Relaxed structures from a DFT study of interstitial H in amorphous In-Ga-Zn oxide (In:Ga:Zn = 3:2:1)

They can include metastable forms and reference structures, such as a clean host or a free molecule. Learned potentials proposed many of the starting structures, and made any amorphous part.

A periodic cell (Ga24HIn36O102Zn12, charge +1), relaxed in r2SCAN:
175
Lattice="12.9798 0 0 0 12.9798 0 0 0 12.9798" pbc="T T T"
O 2.367 3.298 0.024
O 1.875 6.738 0.09
O 3.622 11.205 0.154
O 4.51 4.993 0.3
Ga 10.002 1.022 0.508
In 8.084 3.281 0.515
In 8.259 7.557 0.533
O 0.469 9.219 0.566
In 4.569 2.945 0.748
In 10.96 5.045 0.681
O 8.161 1.08 0.758
O 4.277 8.566 0.851
Ga 0.938 3.739 1.121
O 8.945 5.42 1.111
Zn 4.053 12.977 1.088
O 10.178 2.799 1.174
O 12.054 6.807 1.22
O 11.141 12.756 1.205
In 9.878 10.84 1.329
In 0.246 0.396 1.499
Ga 5.744 5.767 1.534
Zn 2.874 7.462 1.59
Ga 4.617 10.155 1.672
O 9.423 8.7 1.819
O 0.777 11.411 1.863
O 0.103 2.35 2.013
O 6.73 4.103 2.013
O 2.415 0.433 2.121
O 5.405 1.469 2.135
O 5.352 11.848 2.072
In 7.084 0.132 2.337
O 1.572 4.912 2.44
O 4.298 6.343 2.624
In 0.099 9.461 2.645
O 3.989 3.479 2.75
O 6.996 6.757 2.682
O 8.416 11.529 2.666
O 11.545 4.712 2.859
In 11.281 2.66 3.05
O 1.572 7.862 2.99
O 11.128 10.347 2.958
O 3.181 10.41 2.957
In 0.061 6.25 3.053
O 5.8 9.545 3.145
In 8.234 5.112 3.215
Ga 3.206 5.01 3.331
In 3.375 1.646 3.515
Zn 6.122 2.828 3.542
Ga 10.206 8.383 3.486
Ga 1.792 11.883 3.465
O 10.384 0.843 3.789
O 0.149 0.093 3.899
O 11.973 7.978 3.883
In 5.63 7.638 3.961
In 7.569 10.233 4.09
O 7.473 1.34 4.151
O 9.702 6.423 4.152
In 4.638 11.375 4.184
In 11.333 11.973 4.208
O 9.392 3.593 4.289
O 0.899 10.468 4.388
In 2.473 9.07 4.643
O 3.056 12.767 4.625
Ga 9.141 1.751 4.758
O 1.875 2.434 4.847
O 9.104 9.061 4.801
O 6.725 4.306 4.859
Zn 11.157 4.857 4.869
O 6.486 11.851 4.87
O 4.872 1.894 5.008
H 9.337 6.614 5.029
O 3.899 7.613 4.957
Ga 0.393 1.42 5.164
O 12.021 2.671 5.245
O 3.264 4.928 5.174
O 0.044 5.569 5.197
Zn 12.684 7.5 5.745
O 6.516 8.58 5.678
O 3.932 10.279 5.804
In 6.385 0.595 6.026
In 4.99 3.732 6.133
In 1.424 4.128 6.114
O 1.48 8.043 6.24
O 11.13 11.447 6.188
Zn 3.049 1.118 6.302
Zn 8.285 7.995 6.317
In 8.291 4.081 6.376
O 9.359 1.968 6.589
In 3.388 6.644 6.651
O 1.006 0.646 6.793
O 10.448 4.741 6.752
O 7.955 6.146 6.808
O 11.1 7.769 6.836
O 6.595 2.431 7.011
O 3.291 2.938 7.163
O 4.485 0.076 7.271
Ga 5.682 8.797 7.317
Ga 4.237 11.219 7.329
O 7.838 12.571 7.306
In 11.265 2.84 7.394
In 12.587 12.214 7.501
O 5.065 5.298 7.608
Zn 1.519 9.309 7.637
In 10.683 9.753 7.635
O 2.083 5.465 7.707
O 8.602 9.344 7.71
O 0.358 3.149 7.783
Ga 10.829 6.242 7.834
Ga 9.483 0.287 7.942
O 3.997 8.243 7.875
O 5.888 10.546 7.92
O 11.303 0.814 8.13
O 12.771 10.225 8.154
O 2.683 10.779 8.224
Ga 6.732 5.887 8.282
Ga 7.782 10.977 8.305
O 7.885 4.065 8.521
O 6.545 7.747 8.582
O 9.769 11.542 8.737
Ga 0.952 1.706 8.769
Ga 7.193 2.339 8.758
In 3.108 4.044 8.935
O 12.151 5.809 9.012
Zn 4.332 0.909 9.061
Zn 0.959 6.389 9.055
O 9.617 6.662 9.192
O 8.665 1.317 9.303
O 1.505 8.203 9.334
O 0.74 12.814 9.32
O 2.669 1.927 9.533
O 10.731 3.379 9.514
In 8.205 8.262 9.724
Ga 2.151 11.673 9.71
O 5.869 1.706 9.797
O 10.727 9.026 9.751
In 3.503 8.413 9.897
O 7.795 10.321 10.12
In 9.059 4.879 10.198
O 7.153 5.854 10.193
In 12.832 9.493 10.24
O 1.477 4.916 10.338
O 3.681 12.45 10.325
Ga 9.783 2.115 10.509
O 0.227 2.134 10.551
In 12.428 4.263 10.636
Zn 10.056 10.828 10.622
O 4.113 4.19 10.672
Ga 10.734 7.29 10.78
O 1.705 10.384 10.932
O 4.769 9.61 11.005
In 12.388 0.178 11.062
O 11.916 11.181 11.149
O 4.293 6.99 11.225
O 12.465 7.709 11.309
O 8.787 3.288 11.504
In 5.792 5.061 11.489
O 10.726 5.485 11.475
Ga 4.572 11.365 11.524
In 2.266 1.712 11.618
O 9.114 7.81 11.603
O 10.573 0.994 11.689
Zn 6.001 1.218 11.66
In 2.804 5.322 11.941
Ga 7.427 10.755 11.907
O 6.2 12.162 11.886
Ga 5.309 8.216 12.328
O 6.273 3.078 12.405
O 9.162 11.119 12.403
O 1.031 0.11 12.458
O 4.129 1.218 12.514
O 12.71 4.255 12.819
O 6.845 9.252 12.811
In 1.536 10.902 12.945
O 6.434 6.643 12.956
Ga 0.216 7.495 12.964

A periodic cell (Ga24HIn36O102Zn12, charge +1), relaxed in HSE06:
175
Lattice="12.9798 0 0 0 12.9798 0 0 0 12.9798" pbc="T T T"
O 2.351 3.309 0.015
O 6.437 6.644 0.002
O 1.876 6.747 0.071
O 3.614 11.218 0.168
O 4.514 4.987 0.299
Ga 10.002 1.034 0.49
In 8.083 3.286 0.506
In 8.271 7.558 0.492
O 0.475 9.23 0.582
In 10.961 5.052 0.682
O 8.166 1.091 0.751
In 4.576 2.949 0.753
O 4.279 8.586 0.864
Zn 4.046 0.006 1.107
Ga 0.924 3.739 1.123
O 8.953 5.429 1.111
O 10.168 2.802 1.164
O 12.069 6.795 1.208
O 11.139 12.771 1.188
In 9.868 10.851 1.33
In 0.24 0.396 1.509
Ga 5.746 5.763 1.55
Zn 2.869 7.461 1.589
Ga 4.602 10.167 1.698
O 9.423 8.695 1.793
O 0.782 11.424 1.863
O 0.088 2.343 2.006
O 6.744 4.097 2.015
O 2.412 0.448 2.141
O 5.413 1.474 2.124
O 5.347 11.851 2.098
In 7.077 0.143 2.306
O 1.568 4.915 2.436
O 4.283 6.334 2.617
In 0.086 9.472 2.648
O 8.382 11.532 2.63
O 3.972 3.466 2.74
O 6.964 6.723 2.735
O 11.57 4.703 2.847
O 11.125 10.378 2.942
In 11.265 2.657 3.027
In 0.062 6.256 3.042
O 1.554 7.873 2.986
O 3.18 10.419 2.976
In 8.237 5.107 3.212
O 5.792 9.542 3.163
Ga 3.203 5.001 3.329
In 3.368 1.654 3.532
Zn 6.138 2.812 3.549
Ga 10.176 8.35 3.466
Ga 1.793 11.89 3.469
O 10.4 0.839 3.807
O 0.153 0.097 3.91
O 11.952 7.982 3.858
In 5.61 7.643 3.977
O 7.479 1.305 4.145
O 9.695 6.419 4.136
In 7.556 10.255 4.056
O 9.409 3.581 4.239
In 4.625 11.374 4.207
In 11.353 11.972 4.215
O 0.895 10.468 4.37
O 3.059 12.774 4.624
Ga 9.14 1.757 4.743
In 2.453 9.068 4.651
O 9.059 9.055 4.749
O 1.878 2.435 4.874
O 6.764 4.264 4.88
Zn 11.206 4.811 4.865
O 3.867 7.603 4.945
O 6.467 11.821 4.909
O 4.876 1.898 5.005
H 9.364 6.573 5.028
Ga 0.389 1.429 5.172
O 12.018 2.678 5.239
O 3.279 4.914 5.173
O 0.07 5.572 5.185
Zn 12.683 7.506 5.725
O 6.482 8.529 5.708
O 3.891 10.287 5.808
In 6.382 0.588 6.021
In 1.448 4.141 6.117
In 5.011 3.718 6.15
O 1.469 8.064 6.25
O 11.171 11.418 6.178
Zn 3.044 1.116 6.315
Zn 8.277 8.001 6.292
In 8.316 4.082 6.38
O 9.343 2.013 6.568
O 10.476 4.742 6.745
In 3.432 6.632 6.651
O 0.989 0.638 6.792
O 7.999 6.141 6.811
O 11.111 7.773 6.84
O 6.568 2.396 7.027
O 3.313 2.942 7.187
O 4.472 0.058 7.278
Ga 4.235 11.2 7.337
O 7.844 12.579 7.299
In 11.27 2.843 7.384
Ga 5.713 8.774 7.362
In 12.579 12.217 7.507
O 5.112 5.325 7.553
In 10.697 9.754 7.631
O 2.109 5.472 7.707
Zn 1.513 9.303 7.668
O 8.617 9.361 7.683
O 0.367 3.14 7.769
Ga 10.835 6.244 7.83
Ga 9.476 0.291 7.945
O 4.031 8.208 7.9
O 5.894 10.536 7.918
O 11.287 0.82 8.074
O 12.768 10.238 8.178
Ga 6.765 5.885 8.278
O 2.701 10.757 8.261
Ga 7.789 10.982 8.284
O 7.9 4.048 8.503
O 6.604 7.74 8.611
O 9.775 11.547 8.715
Ga 0.943 1.708 8.783
Ga 7.192 2.333 8.755
In 3.071 4.029 8.951
O 12.15 5.837 9.03
Zn 4.332 0.903 9.068
Zn 0.969 6.391 9.056
O 9.621 6.644 9.189
O 8.673 1.325 9.299
O 0.732 12.821 9.319
O 1.519 8.206 9.368
O 10.743 3.38 9.51
O 2.658 1.927 9.554
In 8.275 8.298 9.696
O 10.707 9.022 9.736
Ga 2.141 11.675 9.718
O 5.876 1.695 9.799
In 3.516 8.393 9.903
O 7.813 10.338 10.103
In 9.055 4.875 10.196
O 7.142 5.789 10.188
O 1.466 4.911 10.346
In 12.812 9.514 10.251
O 3.663 12.454 10.342
Ga 9.789 2.125 10.502
O 0.217 2.131 10.553
In 12.422 4.265 10.643
Zn 10.041 10.85 10.611
O 4.103 4.237 10.653
Ga 10.746 7.27 10.767
O 4.732 9.614 11.02
O 1.654 10.423 10.954
In 12.396 0.181 11.08
O 11.892 11.203 11.122
O 4.303 6.999 11.243
O 12.447 7.749 11.323
O 8.795 3.292 11.502
In 5.78 5.07 11.499
O 10.728 5.477 11.47
Ga 4.556 11.366 11.534
In 2.257 1.715 11.634
O 9.121 7.79 11.577
O 10.579 1.001 11.675
Zn 5.986 1.226 11.661
In 2.8 5.317 11.948
Ga 7.422 10.752 11.893
O 6.189 12.148 11.888
Ga 5.304 8.223 12.342
O 6.272 3.09 12.41
O 9.151 11.107 12.409
O 1.024 0.127 12.472
O 4.117 1.235 12.529
O 12.693 4.244 12.821
O 6.856 9.235 12.772
Ga 0.221 7.513 12.965
In 1.542 10.907 12.963

A periodic cell (Ga24HIn36O102Zn12, charge +1), relaxed in r2SCAN:
175
Lattice="12.9798 0 0 0 12.9798 0 0 0 12.9798" pbc="T T T"
O 2.364 3.291 0.038
Ga 0.187 7.509 0
O 1.831 6.72 0.123
O 3.647 11.204 0.14
O 4.49 4.984 0.302
Ga 10.07 1.127 0.524
In 8.091 3.331 0.499
In 8.235 7.588 0.532
O 0.447 9.237 0.569
O 8.223 1.165 0.714
In 4.543 2.934 0.741
In 10.949 5.037 0.698
O 4.284 8.551 0.867
Ga 0.952 3.755 1.145
O 8.924 5.457 1.082
O 11.222 12.831 1.145
Zn 4.082 12.968 1.078
O 10.22 2.873 1.227
O 12.006 6.834 1.224
In 10.023 10.903 1.232
In 0.303 0.419 1.526
Ga 5.724 5.765 1.512
Zn 2.852 7.462 1.596
Ga 4.618 10.155 1.65
O 9.287 8.778 1.918
O 0.835 11.418 1.868
O 6.742 4.123 2.021
O 2.46 0.451 2.117
O 5.4 1.472 2.108
O 0.143 2.373 2.069
O 5.412 11.82 2.064
In 7.1 0.219 2.214
O 8.498 11.683 2.442
O 1.542 4.911 2.506
O 4.261 6.318 2.622
O 6.947 6.788 2.642
O 3.972 3.473 2.75
In 0.06 9.487 2.659
O 11.487 4.782 2.891
O 11.178 10.486 2.891
O 1.542 7.882 2.992
O 3.23 10.395 2.966
In 0.031 6.288 3.05
In 11.359 2.747 3.155
In 8.237 5.184 3.212
O 5.833 9.503 3.187
Ga 3.192 4.987 3.378
In 3.402 1.64 3.534
Zn 6.142 2.849 3.544
Ga 10.053 8.151 3.536
Ga 1.837 11.856 3.469
In 7.721 10.279 3.677
O 10.452 0.916 3.783
O 0.221 0.095 3.922
In 5.569 7.578 3.929
O 11.893 8.016 3.871
O 7.497 1.305 4.101
O 9.524 6.475 4.233
In 4.706 11.371 4.176
In 11.365 12.032 4.207
O 9.342 3.608 4.373
O 0.928 10.456 4.397
O 3.107 12.737 4.613
In 2.484 9.052 4.651
Ga 9.145 1.746 4.753
O 6.662 4.372 4.843
Zn 10.925 5.191 4.844
O 9.021 9.128 4.758
O 6.596 11.69 4.872
O 4.934 1.872 4.976
O 1.987 2.387 5.004
O 3.874 7.547 4.971
Ga 0.479 1.367 5.229
O 3.203 4.857 5.225
O 12.903 5.65 5.189
O 12.199 2.713 5.285
H 6.198 9.41 5.648
Zn 12.643 7.587 5.729
O 3.986 10.233 5.775
O 6.361 8.483 5.902
In 6.437 0.52 5.967
In 1.213 4.171 6.023
In 5.044 3.691 6.167
Zn 8.425 7.891 6.169
O 1.465 8.03 6.237
O 11.139 11.487 6.177
Zn 3.112 1.091 6.313
In 8.277 4.192 6.324
O 9.508 1.793 6.566
In 3.411 6.584 6.692
O 10.429 4.74 6.763
O 11.043 7.773 6.826
O 1.05 0.592 6.859
O 6.751 2.392 6.895
O 7.872 6.197 6.879
O 4.56 0.003 7.208
Ga 4.247 11.17 7.313
O 7.845 12.55 7.31
O 3.669 2.704 7.403
In 11.28 2.838 7.382
In 12.586 12.191 7.543
O 5.077 5.313 7.606
Zn 1.501 9.295 7.629
In 10.652 9.762 7.595
O 2.05 5.374 7.661
Ga 5.663 8.688 7.691
O 8.564 9.307 7.667
O 0.389 3.135 7.8
Ga 10.811 6.241 7.84
Ga 9.538 0.276 7.884
O 3.94 8.161 8.011
O 5.88 10.491 7.959
O 12.744 10.193 8.14
O 11.384 0.821 8.223
O 2.679 10.754 8.201
Ga 7.782 10.963 8.268
Ga 6.737 5.842 8.365
O 7.933 4.034 8.461
Ga 7.249 2.301 8.676
O 9.823 11.527 8.685
Ga 0.891 1.656 8.796
Zn 4.317 1.066 8.908
In 3.043 3.984 8.939
O 6.563 7.678 8.862
O 12.133 5.799 9.009
Zn 0.948 6.341 9.006
O 9.614 6.625 9.219
O 8.702 1.278 9.266
O 1.41 8.173 9.31
O 0.741 12.759 9.374
O 10.739 3.365 9.506
O 2.603 1.895 9.568
O 5.898 1.722 9.722
In 8.344 8.326 9.71
O 10.677 9.008 9.731
Ga 2.198 11.668 9.705
In 3.335 8.468 10.025
O 7.824 10.363 10.097
In 9.077 4.816 10.187
O 7.153 5.671 10.232
In 12.807 9.475 10.221
O 1.45 4.914 10.335
O 3.737 12.455 10.262
Ga 9.8 2.072 10.483
O 0.197 2.116 10.584
Zn 10.072 10.849 10.582
O 4.061 4.181 10.677
In 12.422 4.237 10.655
Ga 10.736 7.239 10.806
O 1.759 10.323 10.908
O 4.765 9.612 10.997
In 12.39 0.15 11.1
O 11.932 11.141 11.174
O 4.194 7.011 11.263
O 12.445 7.714 11.32
O 8.812 3.237 11.503
In 5.756 5.004 11.502
O 10.732 5.445 11.486
Ga 4.6 11.386 11.492
Zn 5.978 1.242 11.582
In 2.258 1.701 11.633
O 9.137 7.806 11.629
O 10.587 0.988 11.692
In 2.776 5.335 11.937
Ga 7.444 10.765 11.895
O 6.224 12.178 11.889
Ga 5.299 8.212 12.312
O 6.261 3.064 12.415
O 9.197 11.089 12.355
O 1.056 0.082 12.469
O 4.133 1.207 12.496
O 12.725 4.274 12.847
O 6.832 9.274 12.806
O 6.408 6.654 12.93
In 1.552 10.892 12.934

A periodic cell (Ga24HIn36O102Zn12, charge +1), relaxed in HSE06:
175
Lattice="12.9798 0 0 0 12.9798 0 0 0 12.9798" pbc="T T T"
O 2.361 3.294 0.023
O 1.843 6.723 0.096
O 3.636 11.205 0.147
O 4.509 4.959 0.295
Ga 10.07 1.111 0.524
In 8.102 3.307 0.496
In 8.26 7.57 0.488
O 0.47 9.238 0.584
O 8.227 1.148 0.745
In 4.555 2.919 0.749
In 10.959 5.023 0.694
O 4.303 8.557 0.883
Ga 0.95 3.745 1.137
O 8.939 5.44 1.069
Zn 4.073 12.966 1.091
O 10.217 2.857 1.226
O 12.04 6.797 1.205
O 11.208 12.819 1.158
In 9.968 10.872 1.275
In 0.285 0.407 1.522
Ga 5.74 5.744 1.51
Zn 2.851 7.457 1.584
Ga 4.612 10.156 1.676
O 9.362 8.722 1.847
O 0.834 11.425 1.863
O 6.766 4.11 2.02
O 2.456 0.448 2.144
O 5.405 1.463 2.117
O 0.145 2.356 2.055
O 5.405 11.816 2.072
In 7.102 0.21 2.246
O 1.544 4.909 2.489
O 8.447 11.63 2.489
O 4.261 6.297 2.604
O 3.959 3.457 2.739
O 6.937 6.758 2.662
In 0.054 9.492 2.662
O 11.511 4.756 2.878
O 11.181 10.504 2.898
In 0.036 6.283 3.038
O 1.537 7.884 2.984
O 3.226 10.406 2.981
In 11.37 2.729 3.14
In 8.255 5.178 3.188
O 5.813 9.5 3.22
Ga 3.19 4.976 3.368
In 3.392 1.645 3.547
Ga 10.041 8.129 3.502
Ga 1.821 11.869 3.469
Zn 6.152 2.844 3.554
O 10.448 0.921 3.79
O 11.887 8.011 3.844
In 7.646 10.313 3.805
O 0.214 0.097 3.938
In 5.552 7.559 3.905
O 7.506 1.321 4.107
O 9.547 6.45 4.191
In 4.675 11.41 4.173
In 11.363 12.043 4.209
O 9.336 3.624 4.386
O 0.941 10.449 4.381
In 2.485 9.049 4.64
O 3.087 12.742 4.627
O 8.975 9.087 4.715
Ga 9.15 1.766 4.757
Zn 10.943 5.174 4.831
O 6.547 11.783 4.849
O 6.661 4.362 4.858
O 3.857 7.537 4.946
O 4.919 1.881 4.984
O 1.977 2.399 5.009
Ga 0.474 1.379 5.237
O 3.21 4.86 5.216
O 12.925 5.649 5.175
O 12.178 2.701 5.275
Zn 12.657 7.595 5.703
H 5.681 9.267 5.658
O 4.065 10.215 5.772
O 6.24 8.499 5.918
In 6.428 0.554 5.985
In 1.241 4.193 6.027
In 5.052 3.695 6.176
Zn 8.373 7.932 6.171
O 1.473 8.063 6.234
O 11.172 11.472 6.168
Zn 3.111 1.105 6.324
In 8.286 4.236 6.306
O 9.511 1.799 6.565
In 3.458 6.593 6.691
O 10.449 4.753 6.764
O 11.085 7.79 6.842
O 1.036 0.601 6.862
O 6.736 2.398 6.909
O 7.871 6.225 6.867
O 4.555 0.002 7.215
Ga 4.274 11.166 7.322
O 7.844 12.559 7.301
O 3.669 2.726 7.411
In 11.28 2.843 7.37
In 12.578 12.206 7.548
O 5.106 5.333 7.58
Zn 1.496 9.302 7.648
O 8.576 9.327 7.649
In 10.67 9.769 7.599
O 2.083 5.394 7.659
O 0.392 3.141 7.778
Ga 10.833 6.252 7.837
Ga 5.707 8.69 7.751
Ga 9.533 0.293 7.88
O 3.982 8.144 8.038
O 5.891 10.497 8.007
O 11.381 0.832 8.205
O 12.747 10.217 8.159
O 2.693 10.764 8.19
Ga 7.799 10.979 8.267
O 7.96 4.044 8.427
Ga 6.757 5.844 8.364
Ga 7.26 2.32 8.675
O 9.82 11.539 8.663
Ga 0.892 1.666 8.791
Zn 4.326 1.069 8.92
In 3.031 3.985 8.945
O 6.623 7.674 8.894
O 12.138 5.835 9.036
Zn 0.963 6.347 9.011
O 9.623 6.615 9.209
O 8.71 1.298 9.264
O 1.428 8.185 9.333
O 0.748 12.774 9.367
O 10.751 3.369 9.506
O 2.601 1.906 9.577
O 5.913 1.731 9.72
In 8.403 8.347 9.7
O 10.674 9.012 9.715
Ga 2.196 11.669 9.693
In 3.352 8.436 10.029
O 7.864 10.373 10.095
In 9.088 4.815 10.179
O 7.146 5.607 10.22
In 12.801 9.499 10.226
O 1.453 4.911 10.338
O 3.728 12.451 10.268
Ga 9.812 2.081 10.485
O 0.197 2.118 10.571
Zn 10.058 10.867 10.586
O 4.069 4.217 10.654
In 12.429 4.236 10.658
Ga 10.762 7.216 10.786
O 1.724 10.363 10.915
O 4.735 9.605 11.011
In 12.399 0.161 11.094
O 11.915 11.17 11.136
O 4.204 7.011 11.282
O 12.438 7.755 11.331
O 8.822 3.245 11.5
In 5.768 4.98 11.51
O 10.747 5.435 11.479
Ga 4.583 11.376 11.497
Zn 5.969 1.231 11.578
In 2.253 1.702 11.636
O 9.159 7.779 11.601
O 10.598 0.995 11.691
In 2.791 5.327 11.937
Ga 7.444 10.756 11.89
O 6.213 12.154 11.878
Ga 5.304 8.204 12.324
O 6.27 3.049 12.425
O 9.186 11.081 12.386
O 1.044 0.1 12.474
O 4.122 1.212 12.505
O 12.714 4.241 12.842
O 6.854 9.24 12.763
O 6.421 6.637 12.939
In 1.554 10.898 12.94
Ga 0.2 7.519 12.977

A periodic cell (Ga24HIn36O102Zn12, charge -1), relaxed in r2SCAN:
175
Lattice="12.9798 0 0 0 12.9798 0 0 0 12.9798" pbc="T T T"
O 2.346 3.291 0.013
O 1.845 6.689 0.102
O 3.592 11.202 0.12
O 4.489 4.948 0.263
Ga 10.053 1.094 0.631
In 8.067 3.288 0.55
In 8.206 7.572 0.556
O 0.46 9.201 0.585
In 10.912 5.036 0.698
O 8.206 1.116 0.83
In 4.538 2.906 0.763
O 4.25 8.561 0.801
Ga 0.945 3.757 1.123
O 8.898 5.437 1.12
Zn 4.03 12.96 1.073
O 12.058 6.77 1.177
O 10.192 2.875 1.267
In 9.88 10.79 1.298
O 11.181 12.801 1.29
In 0.283 0.44 1.546
Ga 5.692 5.759 1.487
Zn 2.858 7.455 1.575
Ga 4.572 10.152 1.645
O 9.569 8.642 1.752
O 0.776 11.425 1.861
O 6.719 4.111 2.04
O 5.349 11.856 2.032
O 2.43 0.477 2.114
O 0.111 2.405 2.074
O 5.423 1.481 2.164
In 7.091 0.125 2.337
O 1.509 4.895 2.505
O 4.242 6.314 2.588
O 6.904 6.767 2.567
O 3.905 3.457 2.731
In 0.046 9.47 2.656
O 8.47 11.566 2.678
O 11.382 4.847 2.938
O 3.134 10.429 2.917
O 11.143 10.418 2.91
In 0.011 6.282 3.034
O 1.539 7.856 2.968
In 11.359 2.812 3.196
In 8.209 5.22 3.248
O 5.65 9.595 3.168
Ga 3.18 5.002 3.355
H 7.961 8.579 3.476
Ga 1.797 11.838 3.47
In 3.398 1.625 3.557
Zn 6.16 2.836 3.567
Ga 10.057 8.327 3.588
O 10.417 1.007 3.765
O 0.198 0.103 3.908
In 5.665 7.684 3.949
O 11.9 7.981 3.869
In 7.665 10.202 4.106
In 11.284 12.099 4.05
O 7.498 1.314 4.176
In 4.664 11.324 4.163
O 9.416 6.612 4.335
O 9.316 3.65 4.449
O 0.908 10.421 4.392
In 2.487 9.022 4.598
O 3.083 12.729 4.609
Ga 9.142 1.778 4.809
O 6.669 4.368 4.874
Zn 10.863 5.297 4.878
O 3.901 7.535 4.908
O 6.524 11.778 4.899
O 4.923 1.898 5.002
O 1.966 2.334 5.048
O 9.505 9.331 5.137
O 3.173 4.837 5.201
O 12.89 5.631 5.171
Ga 0.443 1.313 5.28
O 12.213 2.714 5.314
Zn 12.665 7.559 5.724
O 6.587 8.438 5.729
O 3.896 10.237 5.766
In 6.396 0.548 6.019
In 1.191 4.155 6.003
Zn 8.46 7.76 5.999
O 11.139 11.677 6.049
In 5.034 3.703 6.188
O 1.492 7.999 6.203
Zn 3.058 1.085 6.348
In 8.261 4.169 6.404
O 9.559 1.756 6.616
In 3.395 6.586 6.63
O 10.438 4.765 6.78
O 0.988 0.534 6.905
O 11.115 7.744 6.866
O 6.751 2.385 6.953
O 7.94 6.155 6.98
In 10.539 9.834 7.112
O 4.51 12.97 7.224
Ga 4.182 11.153 7.3
O 3.687 2.694 7.437
In 11.3 2.919 7.425
Ga 5.771 8.694 7.357
O 7.87 12.554 7.379
O 5.093 5.367 7.533
O 2.047 5.383 7.638
Zn 1.449 9.297 7.571
O 8.537 9.424 7.683
In 12.419 12.154 7.652
O 0.443 3.155 7.819
Ga 9.597 0.283 7.925
Ga 10.824 6.253 7.885
O 4.052 8.168 7.853
O 5.816 10.479 7.911
O 12.673 10.107 8.017
Ga 7.604 10.964 8.242
O 11.513 0.987 8.32
Ga 6.664 5.994 8.34
O 2.679 10.678 8.257
O 8.09 3.884 8.518
O 10.25 11.611 8.577
Ga 7.3 2.231 8.729
Ga 0.755 1.581 8.777
O 6.565 7.815 8.786
Zn 4.282 1.09 8.918
In 2.883 3.92 8.938
O 12.169 5.707 8.972
Zn 0.943 6.36 8.996
O 9.628 6.63 9.249
O 1.469 8.17 9.264
O 8.752 1.193 9.358
O 0.69 12.693 9.407
O 2.523 1.835 9.544
O 10.739 3.38 9.578
In 8.402 8.4 9.625
O 5.915 1.638 9.725
Ga 2.164 11.635 9.726
In 3.46 8.448 9.843
O 10.621 8.995 9.813
O 7.085 5.636 10.136
In 12.751 9.468 10.129
O 7.926 10.507 10.068
In 9.052 4.835 10.194
O 1.427 4.916 10.339
O 3.698 12.445 10.27
Zn 10.072 10.853 10.515
O 0.172 2.098 10.607
Ga 9.808 2.089 10.557
O 4.036 4.153 10.614
In 12.402 4.249 10.678
Ga 10.68 7.302 10.879
O 1.673 10.315 10.913
O 4.76 9.613 10.962
In 12.35 0.135 11.128
O 4.213 6.999 11.182
O 11.908 11.125 11.184
O 12.455 7.703 11.283
O 8.793 3.265 11.546
In 5.744 4.955 11.463
O 10.702 5.486 11.512
Ga 4.561 11.368 11.493
Zn 5.947 1.204 11.597
In 2.216 1.69 11.62
O 9.022 7.784 11.612
O 10.586 1.014 11.793
In 2.798 5.338 11.895
Ga 7.443 10.781 11.887
O 6.189 12.162 11.877
Ga 5.288 8.204 12.27
O 6.251 3.025 12.417
O 9.176 11.122 12.387
O 1.017 0.09 12.492
O 4.1 1.204 12.5
O 12.678 4.231 12.847
O 6.818 9.278 12.775
O 6.386 6.636 12.885
Ga 0.209 7.496 12.94
In 1.492 10.884 12.926
